Relaxed crystal structures

CsTi3O6 (Immm), relaxed in r2SCAN:
{"group": "Immm", "cell": {"a": 3.865, "b": 17.043, "c": 8.964}, "sites": [["Cs", "4i", 0, 0, 0.2806], ["Ti", "4h", 0, 0.3125, 0.5], ["Ti", "8l", 0, 0.3088, 0.1651], ["O", "4g", 0, 0.2202, 0], ["O", "8l", 0, 0.2212, 0.334], ["O", "4g", 0, 0.3767, 0], ["O", "8l", 0, 0.3759, 0.3309]]}

Cs3Ti8O16 (C2/m), relaxed in r2SCAN:
{"group": "C2/m", "cell": {"a": 34.263, "b": 3.941, "c": 5.982, "beta": 89.79}, "sites": [["Cs", "2a", 0, 0, 0], ["Cs", "4i", 0.7326, 0, 0.2503], ["Ti", "4i", 0.595, 0, 0.0046], ["Ti", "4i", 0.5918, 0, 0.5062], ["Ti", "4i", 0.1477, 0, 0.2458], ["Ti", "4i", 0.1531, 0, 0.7448], ["O", "4i", 0.5615, 0, 0.2496], ["O", "4i", 0.5612, 0, 0.7578], ["O", "4i", 0.1076, 0, -0.0055], ["O", "4i", 0.1078, 0, 0.5039], ["O", "4i", 0.6389, 0, 0.2549], ["O", "4i", 0.6384, 0, 0.7497], ["O", "4i", 0.1848, 0, -0.0005], ["O", "4i", 0.1854, 0, 0.4995]]}

Rb3Ti8O17 (Cm), relaxed in r2SCAN:
{"group": "Cm", "cell": {"a": 16.057, "b": 3.822, "c": 12.063, "beta": 95.6}, "sites": [["Rb", "2a", 0, 0, 0], ["Rb", "2a", 0.0482, 0, 0.285], ["Rb", "2a", 0.116, 0, 0.6509], ["Ti", "2a", 0.3139, 0, 0.9996], ["Ti", "2a", 0.3581, 0, 0.256], ["Ti", "2a", 0.4047, 0, 0.5084], ["Ti", "2a", 0.4488, 0, 0.7624], ["Ti", "2a", 0.6695, 0, 0.9026], ["Ti", "2a", 0.7135, 0, 0.157], ["Ti", "2a", 0.7579, 0, 0.4124], ["Ti", "2a", 0.804, 0, 0.6681], ["O", "2a", 0.1958, 0, 0.9205], ["O", "2a", 0.2445, 0, 0.1584], ["O", "2a", 0.2857, 0, 0.4009], ["O", "2a", 0.3313, 0, 0.6489], ["O", "2a", 0.3827, 0, 0.8964], ["O", "2a", 0.405, 0, 0.1267], ["O", "2a", 0.4468, 0, 0.3691], ["O", "2a", 0.4911, 0, 0.6092], ["O", "2a", 0.5584, 0, 0.8328], ["O", "2a", 0.6242, 0, 0.0612], ["O", "2a", 0.6714, 0, 0.2972], ["O", "2a", 0.7143, 0, 0.5425], ["O", "2a", 0.7337, 0, 0.7704], ["O", "2a", 0.7867, 0, 0.0192], ["O", "2a", 0.8326, 0, 0.2663], ["O", "2a", 0.8729, 0, 0.5087], ["O", "2a", 0.922, 0, 0.749]]}

FrTi3O6 (P21/m), relaxed in r2SCAN:
{"group": "P2_1/m", "cell": {"a": 26.517, "b": 3.879, "c": 5.981, "beta": 93.13}, "sites": [["Fr", "2e", 0.1647, 0.25, 0.9177], ["Fr", "2e", 0.474, 0.75, 0.2439], ["Ti", "2e", 0.0375, 0.75, 0.8825], ["Ti", "2e", 0.0404, 0.75, 0.3852], ["Ti", "2e", 0.2916, 0.75, 0.959], ["Ti", "2e", 0.2865, 0.75, 0.461], ["Ti", "2e", 0.3594, 0.25, 0.2118], ["Ti", "2e", 0.3689, 0.25, 0.7146], ["O", "2e", 0.0186, 0.25, 0.878], ["O", "2e", 0.0191, 0.25, 0.3808], ["O", "2e", 0.0803, 0.75, 0.14], ["O", "2e", 0.0807, 0.75, 0.6485], ["O", "2e", 0.2479, 0.75, 0.1904], ["O", "2e", 0.2469, 0.75, 0.6955], ["O", "2e", 0.3083, 0.25, 0.9398], ["O", "2e", 0.3075, 0.25, 0.4577], ["O", "2e", 0.3484, 0.75, 0.2198], ["O", "2e", 0.3477, 0.75, 0.7108], ["O", "2e", 0.4105, 0.25, 0.9713], ["O", "2e", 0.4108, 0.25, 0.4827]]}

Cs3Ti8O16 (C2/m), relaxed in r2SCAN:
{"group": "C2/m", "cell": {"a": 17.226, "b": 3.888, "c": 11.978, "beta": 100.28}, "sites": [["Cs", "2a", 0, 0, 0], ["Cs", "4i", -0.0013, 0, 0.3118], ["Ti", "4i", 0.6895, 0, 0.0468], ["Ti", "4i", 0.6904, 0, 0.2968], ["Ti", "4i", 0.6895, 0, 0.547], ["Ti", "4i", 0.6916, 0, 0.7994], ["O", "4i", 0.6221, 0, 0.1556], ["O", "4i", 0.6237, 0, 0.405], ["O", "4i", 0.6251, 0, 0.6559], ["O", "4i", 0.6219, 0, 0.9038], ["O", "4i", 0.2204, 0, 0.0541], ["O", "4i", 0.2198, 0, 0.3046], ["O", "4i", 0.2207, 0, 0.5554], ["O", "4i", 0.2216, 0, 0.8055]]}

Cs3Ti8O16 (Cm), relaxed in r2SCAN:
{"group": "Cm", "cell": {"a": 20.615, "b": 5.956, "c": 7.395, "beta": 103.84}, "sites": [["Cs", "2a", 0.0633, 0, 0.5], ["Cs", "2a", 0.4337, 0, 0.4955], ["Cs", "2a", 0.7259, 0, 0.5084], ["Ti", "2a", -0.0005, 0, -0.0156], ["Ti", "2a", 0.2514, 0, -0.0008], ["Ti", "2a", 0.51, 0, 0.0095], ["Ti", "2a", 0.7564, 0, 0.0209], ["Ti", "4b", 0.1277, 0.252, 0.0049], ["Ti", "4b", 0.3793, 0.247, -0.0076], ["O", "2a", 0.0978, 0, 0.1353], ["O", "2a", 0.3487, 0, 0.1317], ["O", "2a", 0.6012, 0, 0.1607], ["O", "2a", 0.8503, 0, 0.1391], ["O", "4b", 0.2264, 0.2509, 0.1483], ["O", "4b", 0.4738, 0.2543, 0.1401], ["O", "2a", 0.9039, 0, 0.85], ["O", "2a", 0.16, 0, 0.8603], ["O", "2a", 0.4073, 0, 0.86], ["O", "2a", 0.6592, 0, 0.8702], ["O", "4b", 0.0316, 0.2514, 0.8525], ["O", "4b", 0.2813, 0.2529, 0.866]]}
